Relaxed structures from a DFT study of Si on Ge's site at the 30° Shockley partial in Ge (Fd-3m)

They can include metastable forms and reference structures, such as a clean host or a free molecule. Learned potentials proposed many of the starting structures, and made any amorphous part.

The defect in the dipole's cell (Ge575Si, charge -2), relaxed in r2SCAN:
576
Lattice="21.4749 -19.7064 0.976 20.3655 19.7064 -0.8394 0 0 16.0607" pbc="T T T"
Ge 12.516 9.421 -0.337
Ge 28.771 10.256 -0.279
Ge 17.225 6.144 -0.161
Ge 26.493 6.966 -0.192
Ge 26.472 9.415 -0.199
Ge 14.854 10.237 -0.21
Ge 14.881 12.707 -0.188
Ge 21.945 2.861 -0.052
Ge 17.281 3.685 -0.09
Ge 24.247 3.688 -0.081
Ge 24.188 6.141 -0.138
Ge 19.546 6.96 -0.133
Ge 19.526 9.419 -0.147
Ge 21.845 10.236 -0.144
Ge 21.853 12.694 -0.114
Ge 17.22 13.522 -0.122
Ge 24.168 13.515 -0.143
Ge 24.205 15.972 -0.072
Ge 17.283 15.984 -0.036
Ge 19.621 16.812 -0.014
Ge 19.748 -0.417 0.086
Ge 15.2 0.404 0.077
Ge 22.046 0.405 0.063
Ge 12.935 -0.432 0.164
Ge 12.971 -2.901 0.293
Ge 26.891 -2.861 0.259
Ge 29.332 -6.946 0.421
Ge 10.748 -6.301 0.462
Ge 31.666 -6.085 0.529
Ge 10.742 -3.895 0.461
Ge 31.673 -3.589 0.459
Ge 8.411 -7.021 0.584
Ge 6.141 -2.896 0.704
Ge 34.043 -2.83 0.894
Ge 6.199 -0.412 0.878
Ge 3.942 0.427 0.978
Ge 41.29 -0.423 1.112
Ge 39.006 0.421 1.173
Ge 4.227 2.886 1.194
Ge 34.267 -0.378 1.349
Ge 6.595 3.685 1.27
Ge 6.647 6.152 1.365
Ge 34.56 3.771 1.489
Ge 34.582 6.209 1.542
Ge 8.996 6.94 1.578
Ge 11.347 10.27 1.643
Ge 32.256 3.003 1.717
Ge 13.712 6.133 1.75
Ge 29.956 7.014 1.672
Ge 29.943 9.451 1.696
Ge 9.598 -0.652 1.798
Ge 11.437 2.806 1.756
Ge 13.755 3.667 1.841
Ge 27.666 6.158 1.802
Ge 16.04 6.959 1.831
Ge 16.03 9.423 1.81
Ge 25.313 10.23 1.819
Ge 25.314 12.679 1.844
Ge 18.462 2.862 1.941
Ge 25.422 2.869 1.924
Ge 20.772 3.682 1.945
Ge 27.715 3.705 1.853
Ge 20.713 6.138 1.884
Ge 23.026 6.957 1.872
Ge 23.002 9.412 1.859
Ge 18.358 10.24 1.858
Ge 18.375 12.701 1.888
Ge 20.701 13.52 1.905
Ge 30.091 -0.391 2.006
Ge 25.554 0.413 2.014
Ge 20.753 15.979 1.984
Ge 23.075 16.809 1.962
Ge 16.288 -0.421 2.138
Ge 23.255 -0.416 2.058
Ge 11.749 0.382 2.146
Ge 18.588 0.408 2.093
Ge 18.753 -16.814 2.188
Ge 21.077 -15.986 2.167
Ge 21.135 -13.527 2.248
Ge 21.071 -3.69 2.206
Ge 16.422 -2.877 2.227
Ge 23.382 -2.871 2.21
Ge 16.524 -12.686 2.309
Ge 23.462 -12.709 2.263
Ge 16.526 -10.237 2.335
Ge 23.481 -10.247 2.293
Ge 18.837 -9.419 2.294
Ge 25.81 -9.433 2.341
Ge 18.815 -6.965 2.281
Ge 25.801 -6.968 2.319
Ge 21.128 -6.146 2.268
Ge 14.13 -3.713 2.297
Ge 28.087 -3.677 2.31
Ge 14.174 -6.166 2.351
Ge 28.13 -6.143 2.401
Ge 9.582 -3.009 2.436
Ge 30.404 -2.815 2.395
Ge 32.24 0.646 2.354
Ge 30.494 -10.281 2.507
Ge 11.898 -9.464 2.455
Ge 11.884 -7.024 2.48
Ge 32.844 -6.95 2.572
Ge 7.255 -6.217 2.612
Ge 7.277 -3.778 2.657
Ge 35.192 -6.16 2.785
Ge 7.571 0.375 2.801
Ge 35.242 -3.693 2.881
Ge 37.609 -2.892 2.959
Ge 2.827 -0.426 2.979
Ge 0.542 0.418 3.04
Ge 37.894 -0.434 3.175
Ge 35.638 0.406 3.274
Ge 7.797 2.825 3.257
Ge 35.695 2.889 3.445
Ge 10.175 6.076 3.62
Ge 33.427 7.014 3.57
Ge 10.168 3.581 3.692
Ge 31.098 3.888 3.692
Ge 31.09 6.294 3.693
Ge 12.51 6.937 3.73
Ge 12.516 9.421 3.68
Ge 28.788 10.238 3.735
Ge 26.504 6.971 3.82
Ge 26.478 9.421 3.814
Ge 14.852 10.243 3.807
Ge 14.874 12.716 3.833
Ge 14.952 2.853 3.892
Ge 28.869 2.894 3.86
Ge 17.274 3.678 3.929
Ge 24.256 3.685 3.931
Ge 17.218 6.138 3.856
Ge 24.2 6.141 3.875
Ge 19.54 6.957 3.883
Ge 19.525 9.418 3.867
Ge 21.845 10.237 3.871
Ge 21.859 12.696 3.899
Ge 17.213 13.522 3.901
Ge 24.178 13.516 3.87
Ge 24.225 15.975 3.938
Ge 28.905 0.424 3.988
Ge 21.954 2.863 3.96
Ge 17.27 15.983 3.99
Ge 19.606 16.811 4.009
Ge 19.797 -0.414 4.088
Ge 26.641 -0.413 4.074
Ge 15.074 0.4 4.127
Ge 22.096 0.408 4.065
Ge 22.211 -16.817 4.165
Ge 17.63 -15.978 4.225
Ge 24.551 -15.989 4.187
Ge 17.596 -3.695 4.233
Ge 24.561 -3.695 4.24
Ge 19.898 -2.869 4.204
Ge 12.767 -0.459 4.242
Ge 17.669 -13.521 4.296
Ge 24.617 -13.528 4.273
Ge 19.984 -12.701 4.266
Ge 26.957 -12.717 4.339
Ge 19.994 -10.243 4.297
Ge 22.313 -9.427 4.298
Ge 15.347 -6.972 4.346
Ge 22.295 -6.968 4.284
Ge 24.617 -6.153 4.311
Ge 17.652 -6.149 4.29
Ge 12.973 -2.905 4.316
Ge 26.875 -2.861 4.279
Ge 13.069 -10.263 4.434
Ge 26.986 -10.247 4.361
Ge 15.368 -9.421 4.353
Ge 29.337 -6.948 4.434
Ge 29.325 -9.432 4.487
Ge 10.701 -6.174 4.486
Ge 31.674 -6.091 4.54
Ge 10.685 -3.712 4.494
Ge 31.69 -3.598 4.467
Ge 8.407 -7.022 4.601
Ge 6.184 -2.925 4.709
Ge 6.396 -0.46 4.824
Ge 34.077 -2.855 4.891
Ge 4.094 0.408 4.942
Ge 32.311 0.639 4.922
Ge 41.225 -0.424 5.174
Ge 38.939 0.418 5.248
Ge 4.247 2.877 5.197
Ge 34.451 -0.42 5.256
Ge 6.608 3.676 5.266
Ge 6.656 6.147 5.369
Ge 34.584 3.779 5.481
Ge 32.29 2.991 5.598
Ge 34.591 6.215 5.551
Ge 9.002 6.938 5.588
Ge 29.951 7.019 5.74
Ge 29.943 9.455 5.739
Ge 11.346 10.271 5.659
Ge 11.405 2.79 5.786
Ge 13.701 6.121 5.77
Ge 27.659 6.161 5.825
Ge 16.033 6.951 5.847
Ge 16.028 9.417 5.823
Ge 25.312 10.226 5.835
Ge 30.262 -0.367 5.912
Ge 25.414 2.869 5.949
Ge 13.736 3.65 5.862
Ge 27.704 3.708 5.865
Ge 20.716 6.138 5.895
Ge 23.028 6.956 5.882
Ge 23.002 9.41 5.873
Ge 18.358 10.234 5.873
Ge 18.38 12.696 5.901
Ge 25.308 12.675 5.865
Ge 20.706 13.519 5.916
Ge 18.468 2.863 5.953
Ge 20.777 3.682 5.958
Ge 20.762 15.978 5.992
Ge 23.086 16.81 5.968
Ge 16.326 -0.422 6.102
Ge 23.227 -0.417 6.107
Ge 18.616 0.408 6.074
Ge 25.517 0.414 6.08
Ge 18.749 -16.816 6.216
Ge 21.073 -15.984 6.192
Ge 21.067 -3.691 6.224
Ge 16.428 -2.878 6.233
Ge 23.376 -2.872 6.229
Ge 21.131 -13.525 6.267
Ge 16.53 -12.681 6.319
Ge 23.458 -12.703 6.282
Ge 16.527 -10.233 6.35
Ge 23.482 -10.242 6.309
Ge 18.838 -9.417 6.311
Ge 18.813 -6.964 6.301
Ge 25.809 -6.96 6.334
Ge 21.126 -6.147 6.287
Ge 14.137 -3.716 6.318
Ge 28.105 -3.66 6.32
Ge 11.577 0.358 6.269
Ge 11.897 -9.462 6.446
Ge 25.812 -9.427 6.358
Ge 11.888 -7.026 6.445
Ge 14.18 -6.168 6.36
Ge 28.141 -6.131 6.411
Ge 30.436 -2.799 6.396
Ge 30.494 -10.282 6.522
Ge 32.838 -6.949 6.592
Ge 7.248 -6.223 6.633
Ge 9.549 -3 6.586
Ge 7.254 -3.787 6.705
Ge 35.182 -6.155 6.812
Ge 35.228 -3.684 6.917
Ge 2.896 -0.423 6.936
Ge 7.386 0.411 6.927
Ge 37.587 -2.884 6.985
Ge 0.61 0.419 7.01
Ge 37.742 -0.414 7.241
Ge 9.527 -0.647 7.261
Ge 7.761 2.846 7.291
Ge 35.44 0.453 7.36
Ge 35.654 2.918 7.48
Ge 10.166 6.081 7.64
Ge 33.432 7.014 7.583
Ge 10.149 3.588 7.715
Ge 31.155 3.703 7.689
Ge 31.139 6.165 7.698
Ge 12.504 6.938 7.747
Ge 12.516 9.421 7.694
Ge 26.493 6.965 7.839
Ge 26.472 9.414 7.831
Ge 14.854 10.237 7.82
Ge 28.771 10.255 7.751
Ge 14.882 12.707 7.842
Ge 29.075 0.451 7.941
Ge 14.968 2.852 7.902
Ge 28.868 2.897 7.868
Ge 17.282 3.685 7.941
Ge 17.225 6.144 7.87
Ge 24.188 6.141 7.893
Ge 19.546 6.96 7.898
Ge 19.526 9.419 7.884
Ge 21.846 10.236 7.886
Ge 21.853 12.694 7.917
Ge 17.22 13.522 7.91
Ge 24.168 13.515 7.888
Ge 21.946 2.861 7.979
Ge 24.248 3.688 7.951
Ge 17.282 15.984 7.996
Ge 24.205 15.972 7.959
Ge 19.621 16.812 8.017
Ge 19.748 -0.417 8.117
Ge 26.769 -0.409 8.055
Ge 15.2 0.403 8.108
Ge 22.046 0.405 8.093
Ge 22.227 -16.816 8.177
Ge 17.611 -15.98 8.247
Ge 24.565 -15.991 8.193
Ge 19.89 -2.871 8.221
Ge 12.935 -0.432 8.194
Ge 17.659 -13.522 8.315
Ge 24.625 -13.529 8.281
Ge 19.978 -12.703 8.285
Ge 26.965 -12.724 8.349
Ge 19.994 -10.244 8.313
Ge 22.314 -9.425 8.315
Ge 22.301 -6.966 8.299
Ge 17.641 -6.149 8.308
Ge 24.624 -6.148 8.325
Ge 17.588 -3.693 8.251
Ge 24.569 -3.687 8.252
Ge 12.971 -2.902 8.323
Ge 26.891 -2.862 8.29
Ge 26.988 -10.251 8.375
Ge 13.052 -10.246 8.45
Ge 15.362 -9.428 8.37
Ge 15.336 -6.978 8.364
Ge 29.325 -9.432 8.501
Ge 29.331 -6.947 8.451
Ge 10.748 -6.303 8.494
Ge 10.742 -3.896 8.492
Ge 31.673 -3.59 8.49
Ge 8.411 -7.021 8.615
Ge 31.666 -6.086 8.56
Ge 6.141 -2.896 8.735
Ge 34.042 -2.83 8.927
Ge 6.199 -0.412 8.909
Ge 3.943 0.427 9.008
Ge 41.292 -0.423 9.144
Ge 39.007 0.421 9.205
Ge 4.228 2.886 9.224
Ge 6.596 3.685 9.3
Ge 34.268 -0.377 9.385
Ge 6.647 6.152 9.395
Ge 34.562 3.77 9.537
Ge 34.582 6.208 9.573
Ge 8.996 6.939 9.608
Ge 32.257 3.004 9.747
Ge 29.957 7.013 9.703
Ge 29.943 9.451 9.727
Ge 11.347 10.269 9.674
Ge 9.598 -0.653 9.828
Ge 11.437 2.806 9.786
Ge 13.712 6.133 9.78
Ge 27.666 6.158 9.833
Ge 16.03 9.423 9.84
Ge 25.313 10.23 9.849
Ge 13.755 3.667 9.871
Ge 27.715 3.705 9.889
Ge 20.713 6.138 9.914
Ge 16.04 6.959 9.862
Ge 23.026 6.957 9.903
Ge 23.002 9.412 9.89
Ge 18.358 10.24 9.889
Ge 18.375 12.702 9.919
Ge 25.314 12.679 9.874
Ge 20.701 13.52 9.935
Ge 30.092 -0.391 10.037
Ge 25.555 0.413 10.045
Ge 18.462 2.862 9.971
Ge 25.423 2.868 9.957
Ge 20.772 3.681 9.976
Ge 20.753 15.979 10.015
Ge 23.075 16.808 9.992
Ge 23.256 -0.416 10.089
Ge 18.588 0.407 10.124
Ge 18.753 -16.814 10.227
Ge 21.077 -15.986 10.203
Ge 21.071 -3.69 10.237
Ge 23.382 -2.871 10.24
Ge 16.288 -0.421 10.168
Ge 11.749 0.382 10.176
Ge 21.136 -13.527 10.279
Ge 16.523 -12.686 10.342
Ge 23.463 -12.709 10.294
Ge 23.481 -10.247 10.324
Ge 18.837 -9.419 10.324
Ge 18.815 -6.965 10.311
Ge 21.128 -6.146 10.298
Ge 14.13 -3.713 10.327
Ge 28.087 -3.677 10.341
Ge 16.422 -2.877 10.258
Ge 16.526 -10.237 10.365
Ge 25.81 -9.433 10.372
Ge 25.801 -6.968 10.35
Ge 14.174 -6.166 10.382
Ge 28.13 -6.143 10.432
Ge 30.405 -2.816 10.426
Ge 32.24 0.649 10.386
Ge 30.494 -10.281 10.537
Ge 11.898 -9.464 10.492
Ge 11.884 -7.024 10.514
Ge 9.582 -3.009 10.467
Ge 32.844 -6.951 10.602
Ge 7.255 -6.217 10.643
Ge 7.278 -3.779 10.688
Ge 35.192 -6.162 10.816
Ge 7.572 0.375 10.832
Ge 35.243 -3.696 10.911
Ge 37.606 -2.887 10.989
Ge 2.828 -0.426 11.01
Ge 0.544 0.418 11.071
Ge 37.891 -0.427 11.207
Ge 35.635 0.417 11.314
Ge 7.798 2.825 11.287
Ge 35.675 2.904 11.517
Ge 33.431 7.006 11.606
Ge 10.168 3.581 11.722
Ge 31.106 3.888 11.727
Ge 10.175 6.076 11.651
Ge 31.092 6.293 11.723
Ge 12.516 9.421 11.71
Ge 12.51 6.937 11.76
Ge 26.478 9.421 11.845
Ge 14.852 10.242 11.837
Ge 28.788 10.238 11.766
Ge 14.952 2.853 11.922
Ge 28.876 2.894 11.893
Ge 17.218 6.139 11.887
Ge 24.2 6.141 11.906
Ge 19.54 6.957 11.914
Ge 26.505 6.971 11.85
Ge 19.525 9.417 11.898
Ge 21.845 10.237 11.901
Ge 14.874 12.715 11.863
Ge 21.86 12.696 11.929
Ge 17.213 13.524 11.931
Ge 24.178 13.516 11.9
Ge 28.908 0.425 12.02
Ge 21.953 2.862 11.991
Ge 17.274 3.678 11.959
Ge 24.255 3.685 11.962
Ge 17.268 15.987 12.02
Ge 24.225 15.975 11.968
Ge 19.606 16.811 12.039
Ge 19.797 -0.414 12.119
Ge 26.643 -0.412 12.105
Ge 22.096 0.408 12.095
Ge 22.215 -16.817 12.198
Ge 24.553 -15.989 12.218
Ge 19.898 -2.87 12.234
Ge 15.074 0.4 12.157
Ge 17.62 -15.978 12.262
Ge 17.67 -13.522 12.328
Ge 24.618 -13.528 12.303
Ge 19.985 -12.701 12.297
Ge 19.993 -10.243 12.327
Ge 22.313 -9.426 12.329
Ge 22.295 -6.968 12.315
Ge 24.617 -6.153 12.342
Ge 17.652 -6.15 12.321
Ge 17.596 -3.696 12.264
Ge 24.562 -3.694 12.271
Ge 12.973 -2.905 12.346
Ge 26.875 -2.86 12.31
Ge 12.767 -0.459 12.272
Ge 26.958 -12.717 12.369
Ge 26.986 -10.247 12.392
Ge 15.368 -9.422 12.384
Ge 15.347 -6.973 12.376
Ge 13.071 -10.269 12.468
Ge 29.325 -9.432 12.518
Ge 29.337 -6.949 12.465
Ge 10.7 -6.173 12.517
Ge 10.684 -3.71 12.525
Ge 31.69 -3.6 12.497
Ge 8.408 -7.022 12.632
Ge 31.674 -6.092 12.571
Ge 6.184 -2.925 12.74
Ge 34.076 -2.86 12.921
Ge 6.396 -0.46 12.854
Ge 4.095 0.408 12.973
Ge 32.318 0.648 12.953
Ge 41.225 -0.424 13.204
Ge 4.25 2.877 13.228
Ge 34.449 -0.427 13.286
Ge 38.941 0.42 13.279
Ge 6.61 3.676 13.296
Ge 6.656 6.147 13.4
Si 34.579 3.776 13.515
Ge 32.325 3.003 13.628
Ge 34.59 6.171 13.581
Ge 9.002 6.938 13.619
Ge 11.346 10.271 13.69
Ge 11.405 2.79 13.817
Ge 13.701 6.122 13.8
Ge 29.953 7.019 13.77
Ge 29.943 9.455 13.77
Ge 30.267 -0.36 13.944
Ge 13.736 3.65 13.893
Ge 27.705 3.709 13.895
Ge 20.716 6.138 13.926
Ge 27.66 6.161 13.855
Ge 16.033 6.951 13.878
Ge 23.028 6.956 13.913
Ge 16.028 9.417 13.854
Ge 23.001 9.41 13.903
Ge 18.358 10.235 13.903
Ge 25.312 10.227 13.865
Ge 18.38 12.697 13.93
Ge 25.308 12.675 13.895
Ge 20.706 13.519 13.946
Ge 18.467 2.863 13.983
Ge 25.415 2.869 13.979
Ge 20.776 3.682 13.988
Ge 20.762 15.978 14.022
Ge 23.086 16.81 13.998
Ge 16.326 -0.422 14.132
Ge 23.227 -0.418 14.138
Ge 18.616 0.408 14.105
Ge 25.517 0.414 14.11
Ge 18.75 -16.813 14.247
Ge 21.074 -15.983 14.222
Ge 21.132 -13.525 14.297
Ge 16.522 -12.691 14.35
Ge 23.458 -12.703 14.312
Ge 23.482 -10.241 14.339
Ge 18.834 -9.423 14.341
Ge 18.811 -6.968 14.331
Ge 21.124 -6.149 14.317
Ge 14.137 -3.716 14.348
Ge 21.066 -3.692 14.255
Ge 28.107 -3.657 14.35
Ge 16.428 -2.878 14.264
Ge 23.376 -2.872 14.259
Ge 11.577 0.358 14.3
Ge 16.522 -10.241 14.38
Ge 25.813 -9.425 14.388
Ge 25.81 -6.959 14.364
Ge 14.18 -6.168 14.39
Ge 28.142 -6.129 14.442
Ge 30.439 -2.795 14.425
Ge 11.897 -9.463 14.476
Ge 11.888 -7.027 14.475
Ge 30.495 -10.282 14.552
Ge 32.838 -6.949 14.623
Ge 9.548 -2.998 14.616
Ge 7.247 -6.222 14.663
Ge 7.254 -3.786 14.735
Ge 35.183 -6.157 14.842
Ge 35.228 -3.686 14.947
Ge 37.585 -2.88 15.015
Ge 2.896 -0.423 14.966
Ge 0.61 0.418 15.04
Ge 7.386 0.412 14.957
Ge 9.527 -0.646 15.292
Ge 37.738 -0.409 15.27
Ge 7.761 2.846 15.321
Ge 35.435 0.461 15.382
Ge 35.633 2.931 15.474
Ge 33.435 7.004 15.608
Ge 10.149 3.588 15.746
Ge 31.164 3.704 15.715
Ge 10.166 6.081 15.671
Ge 31.139 6.165 15.729
Ge 12.504 6.938 15.777
Ge 14.967 2.852 15.933
Ge 28.874 2.897 15.894
Ge 29.075 0.452 15.971
Ge 26.768 -0.409 16.086
Ge 22.229 -16.816 16.205
Ge 24.566 -15.99 16.223
Ge 17.602 -15.981 16.271
Ge 17.659 -13.523 16.344
Ge 24.625 -13.529 16.311
Ge 19.977 -12.702 16.315
Ge 19.994 -10.244 16.343
Ge 22.314 -9.425 16.345
Ge 22.301 -6.965 16.329
Ge 17.641 -6.149 16.338
Ge 17.588 -3.694 16.281
Ge 24.569 -3.687 16.283
Ge 19.89 -2.872 16.251
Ge 26.965 -12.724 16.379
Ge 26.988 -10.251 16.405
Ge 15.362 -9.429 16.4
Ge 15.336 -6.978 16.394
Ge 24.624 -6.147 16.355
Ge 13.054 -10.253 16.475
Ge 29.325 -9.431 16.531
